Relaxed structures from a DFT study of these cases:
- solid Cu(C7H10F6NO2)2 (C7H10F6NO2 has SMILES COCCNCC([O-])(C(F)(F)F)C(F)(F)F); molecular crystal, 3 formula units per primitive cell
- gaseous Cu(C7H10F6NO2)2 (C7H10F6NO2 has SMILES COCCNCC([O-])(C(F)(F)F)C(F)(F)F); 3 formula units per primitive cell

They can include metastable forms, forms that only their symmetry keeps from distorting, and reference structures, such as a clean host or a free molecule. Many lattices were held, and may come from another functional.

The crystal (Cu(C7H10F6NO2)2, net moment 3 μB), relaxed in rev-vdW-DF2 with the lattice free:
{"group": "P-1", "cell": {"a": 10.906, "b": 12.446, "c": 13.113, "alpha": 97.88, "beta": 102.84, "gamma": 114.37}, "sites": [["C", "2i", 0.0033, 0.9895, 0.1664], ["C", "2i", 0.0732, 0.342, 0.0939], ["C", "2i", 0.1466, 0.7566, 0.5589], ["C", "2i", 0.1482, 0.5337, 0.2409], ["C", "2i", 0.1637, 0.9068, 0.2015], ["C", "2i", 0.186, 0.3962, 0.7374], ["C", "2i", 0.1975, 0.879, 0.4233], ["C", "2i", 0.2002, 0.4639, 0.1682], ["C", "2i", 0.2385, 0.9865, 0.6167], ["C", "2i", 0.248, 0.8817, 0.5446], ["C", "2i", 0.2533, 0.2533, 0.4431], ["C", "2i", 0.2658, 0.5431, 0.0926], ["C", "2i", 0.3049, 0.9319, 0.2788], ["C", "2i", 0.3339, 0.3067, 0.792], ["C", "2i", 0.3511, 0.7592, 0.916], ["C", "2i", 0.3833, 0.1376, 0.0482], ["C", "2i", 0.4481, 0.7273, 0.7659], ["C", "2i", 0.4764, 0.744, 0.89], ["C", "2i", 0.4816, 0.6056, 0.6168], ["C", "2i", 0.4823, 0.3232, 0.806], ["C", "2i", 0.4991, 0.311, 0.4599], ["Cu", "1f", 0.5, 0, 0.5], ["Cu", "2i", 0.4305, 0.4247, 0.1675], ["F", "2i", 0.0054, 0.2654, 0.1495], ["F", "2i", 0.0069, 0.7273, 0.5143], ["F", "2i", 0.0262, 0.6413, 0.9773], ["F", "2i", 0.0529, 0.5656, 0.1832], ["F", "2i", 0.0878, 0.4707, 0.3077], ["F", "2i", 0.1042, 0.9757, 0.5953], ["F", "2i", 0.1228, 0.2815, 0.0318], ["F", "2i", 0.1657, 0.7524, 0.6636], ["F", "2i", 0.167, 0.6652, 0.5075], ["F", "2i", 0.2296, 0.6523, 0.8712], ["F", "2i", 0.261, 0.6411, 0.3053], ["F", "2i", 0.2731, 0.1432, 0.0783], ["F", "2i", 0.2872, 0.9976, 0.7239], ["F", "2i", 0.3202, 0.0956, 0.5982], ["F", "2i", 0.3288, 0.8471, 0.8764], ["F", "2i", 0.3477, 0.1212, 0.9391], ["F", "2i", 0.3697, 0.7881, 0.0247], ["F", "2i", 0.3871, 0.0342, 0.069], ["H", "2i", 0.0001, 0.017, 0.9192], ["H", "2i", 0.0113, 0.9316, 0.8023], ["H", "2i", 0.0761, 0.8213, 0.2044], ["H", "2i", 0.0835, 0.095, 0.8294], ["H", "2i", 0.0947, 0.3042, 0.7039], ["H", "2i", 0.1038, 0.8951, 0.4035], ["H", "2i", 0.1523, 0.1698, 0.4191], ["H", "2i", 0.1687, 0.8943, 0.1175], ["H", "2i", 0.1692, 0.7874, 0.376], ["H", "2i", 0.1707, 0.4561, 0.687], ["H", "2i", 0.1924, 0.4332, 0.8209], ["H", "2i", 0.2048, 0.4962, 0.0072], ["H", "2i", 0.2422, 0.3149, 0.3926], ["H", "2i", 0.2553, 0.2124, 0.7458], ["H", "2i", 0.2626, 0.6309, 0.1082], ["H", "2i", 0.2814, 0.2986, 0.5295], ["H", "2i", 0.3167, 0.0529, 0.4078], ["H", "2i", 0.3176, 0.3231, 0.8722], ["H", "2i", 0.3205, 0.8497, 0.2646], ["H", "2i", 0.3369, 0.6593, 0.7265], ["H", "2i", 0.3637, 0.2546, 0.2571], ["H", "2i", 0.369, 0.5407, 0.5981], ["H", "2i", 0.3931, 0.0065, 0.265], ["H", "2i", 0.4344, 0.7356, 0.5408], ["H", "2i", 0.4358, 0.5759, 0.0369], ["H", "2i", 0.46, 0.4476, 0.3908], ["H", "2i", 0.4628, 0.8118, 0.741], ["H", "2i", 0.4719, 0.6346, 0.4564], ["H", "2i", 0.4907, 0.2439, 0.8288], ["H", "2i", 0.4928, 0.6702, 0.2705], ["N", "2i", 0.3155, 0.9681, 0.3944], ["N", "2i", 0.4132, 0.5629, 0.1087], ["N", "2i", 0.463, 0.3241, 0.2683], ["O", "2i", 0.1371, 0.0075, 0.2318], ["O", "2i", 0.2956, 0.4391, 0.2353], ["O", "2i", 0.3138, 0.3913, 0.7349], ["O", "2i", 0.3566, 0.2154, 0.4258], ["O", "2i", 0.3852, 0.8986, 0.576], ["O", "2i", 0.4842, 0.6446, 0.9214]]}

A free molecule (14 C, 1 Cu, 12 F, 20 H, 2 N and 4 O atoms, net moment 1 μB), relaxed in rev-vdW-DF2:
53
pbc="F F F"
H 2.77 -4.004 -0.203
H 3.114 -3.512 -1.897
H 1.593 -2.986 -1.087
H 0.511 2.803 -2.335
H -0.15 3.675 -0.906
H -0.948 3.829 -2.517
H 3.686 -1.245 -2.302
H 4.174 -0.275 -0.878
H -3.045 2.936 -1.569
H -2.207 2.873 0.021
H 2.093 0.699 -1.878
H 1.279 -0.883 -1.795
H -3.118 0.384 -1.523
H -4.183 1.199 -0.341
H 2.286 1.999 -0.045
H 3.162 0.976 1.133
H -3.915 -1.303 0.235
H -2.825 -1.455 1.627
H 1.735 -0.802 0.614
H -2.586 0.721 1.355
F 1.142 -0.415 2.824
F 2.597 1.002 3.658
F 0.454 1.256 4.061
F 2.893 3.388 2.397
F 1.35 3.997 0.966
F 0.844 3.783 3.086
F -3.196 -1.779 -2.251
F -3.69 -3.529 -1.024
F -1.853 -3.506 -2.228
F -0.559 -4.098 0.088
F -0.604 -2.597 1.684
F -2.353 -3.877 1.337
O 3.372 -2.069 -0.401
O -1.19 1.983 -1.566
O -0.117 1.705 1.37
O -0.817 -1.389 -0.781
C 2.665 -3.197 -0.937
C -0.406 3.145 -1.838
C 1.349 0.916 3.107
C 1.569 3.237 2.082
C -2.651 -2.743 -1.446
C -1.355 -3.187 0.703
C 3.394 -0.944 -1.276
C -2.415 2.306 -0.91
C 1.187 1.754 1.798
C -1.881 -2.082 -0.267
C 2.034 -0.245 -1.312
C -3.13 1.004 -0.618
C 2.17 1.213 0.715
C -2.873 -1.171 0.568
N 1.545 0.043 0.056
N -2.451 0.243 0.459
Cu -0.446 0.225 0.191

A free molecule (14 C, 1 Cu, 12 F, 20 H, 2 N and 4 O atoms, net moment 1 μB), relaxed in rev-vdW-DF2:
53
pbc="F F F"
H 0.756 -4.806 -0.103
H -0.569 -4.794 -1.317
H -0.422 -3.456 -0.116
H -1.019 2.306 -2.627
H -0.486 3.34 -1.278
H -2.148 3.54 -1.972
H -0.399 -3.293 -3.139
H 1.175 -2.473 -3.374
H -3.135 1.573 0.718
H -3.003 3.257 0.143
H -0.573 -0.765 -2.811
H -1.042 -1.686 -1.363
H -1.862 3.158 2.278
H -0.607 3.324 1.015
H 1.21 0.589 -2.787
H 2.587 -0.483 -2.397
H -2.555 0.777 2.57
H -1.268 0.67 3.789
H 1.324 -1.45 -0.69
H 0.191 1.676 2.348
F 3.858 1.585 0.786
F 3.026 -0.424 0.524
F 4.549 0.322 -0.871
F 3.709 1.955 -2.873
F 1.774 2.954 -2.632
F 3.405 3.39 -1.236
F -3.617 -1.292 1.84
F -2.973 -1.574 3.916
F -2.466 -3.075 2.391
F 1.007 -0.718 2.888
F -0.289 -1.643 4.4
F 0.289 -2.772 2.607
O 1.048 -3.501 -1.638
O -1.865 1.807 -0.839
O 1.283 1.738 -0.226
O -1.069 -1.055 0.92
C 0.14 -4.166 -0.746
C -1.351 2.819 -1.716
C 3.451 0.699 -0.15
C 2.811 2.395 -1.938
C -2.587 -1.742 2.612
C -0.08 -1.548 3.053
C 0.397 -2.713 -2.632
C -2.427 2.337 0.36
C 2.283 1.246 -1.03
C -1.292 -0.957 2.269
C -0.199 -1.441 -2.026
C -1.375 2.65 1.423
C 1.764 0.111 -1.966
C -1.498 0.526 2.722
N 0.806 -0.724 -1.207
N -0.678 1.42 1.87
Cu 0.011 0.386 0.26
